Relaxed structures: GaAs0.5P0.5/AlP on GaAs(001)

Each layer is strained to the substrate's lattice, and an alloy is one quasirandom cell.

A superlattice of the two layers (Al24As14Ga24P34), relaxed in r2SCAN:
96
Lattice="7.9917 0 0 0 7.9917 0 0 0 32.1296" pbc="T T T"
Ga 3.992 0.001 0.626
Ga 0.003 7.976 0.642
Ga 0.041 4.01 0.674
Ga 3.955 3.995 0.655
P 2.006 4.004 2.019
As 5.985 4.003 2.038
As 2.005 7.985 2.042
As 5.986 7.983 2.04
Ga 5.992 1.999 3.427
Ga 2.001 2.055 3.374
Ga 2.041 5.938 3.404
Ga 5.946 5.991 3.457
As 0.017 2.014 4.804
As 3.979 2.012 4.804
As 0.014 5.978 4.797
P 3.978 5.977 4.787
Ga 3.943 7.936 6.134
Ga 0.002 4 6.228
Ga 3.992 4.049 6.18
Ga 0.055 7.988 6.183
P 2.012 4.01 7.514
P 5.978 4.013 7.513
P 2.015 7.976 7.516
As 5.98 7.977 7.513
Ga 2.049 2.001 8.803
Ga 5.94 2.051 8.846
Ga 2.002 5.99 8.847
Ga 5.991 5.942 8.893
As 0.014 2.012 10.183
P 3.979 2.014 10.181
P 0.016 5.977 10.179
P 3.981 5.979 10.181
Ga 3.943 4 11.517
Ga 0.002 7.936 11.514
Ga 3.993 7.99 11.467
Ga 0.055 4.049 11.562
P 2.015 4.014 12.908
As 5.98 4.013 12.891
As 2.014 7.977 12.895
As 5.977 7.975 12.892
Ga 2.001 2.043 14.235
Ga 5.992 2.001 14.269
Ga 2.055 5.952 14.289
Ga 5.936 5.99 14.324
As 0.009 2.006 15.661
As 3.988 2.005 15.664
As 0.008 5.988 15.66
P 3.987 5.986 15.683
Al 3.996 4.034 17.039
Al 3.986 7.954 17.024
Al 0 4 17.069
Al 0.01 7.989 17.054
P 5.986 7.985 18.344
P 2.006 4.003 18.365
P 5.986 4.003 18.363
P 2.006 7.985 18.362
Al 2.006 1.998 19.667
Al 5.986 1.995 19.661
Al 1.999 5.994 19.68
Al 5.993 5.997 19.674
P 3.998 1.997 20.984
P 7.991 1.997 20.969
P 3.998 5.995 20.987
P 7.99 5.995 20.984
Al 0 0.003 22.29
Al 3.996 0.001 22.295
Al -0.001 3.993 22.288
Al 3.997 3.995 22.293
P 1.997 0.001 23.603
P 5.995 0.001 23.603
P 1.997 3.995 23.602
P 5.995 3.995 23.602
Al 1.998 1.997 24.915
Al 5.994 1.998 24.913
Al 1.998 5.994 24.914
Al 5.994 5.994 24.912
P 3.997 1.997 26.224
P 7.991 1.997 26.224
P 3.997 5.995 26.226
P 7.991 5.995 26.224
Al 3.999 0.001 27.54
Al 7.988 0 27.537
Al -0.001 3.996 27.532
Al 3.997 3.994 27.534
P 1.996 0.002 28.843
P 1.996 3.994 28.841
P 5.996 3.994 28.844
P 5.996 0.002 28.861
Al 1.999 5.993 30.144
Al 1.99 1.998 30.155
Al 6.001 2.007 30.169
Al 5.993 5.985 30.158
P 0.007 2.005 31.478
P 3.988 2.005 31.454
P 0.007 5.985 31.456
P 3.989 5.987 31.454
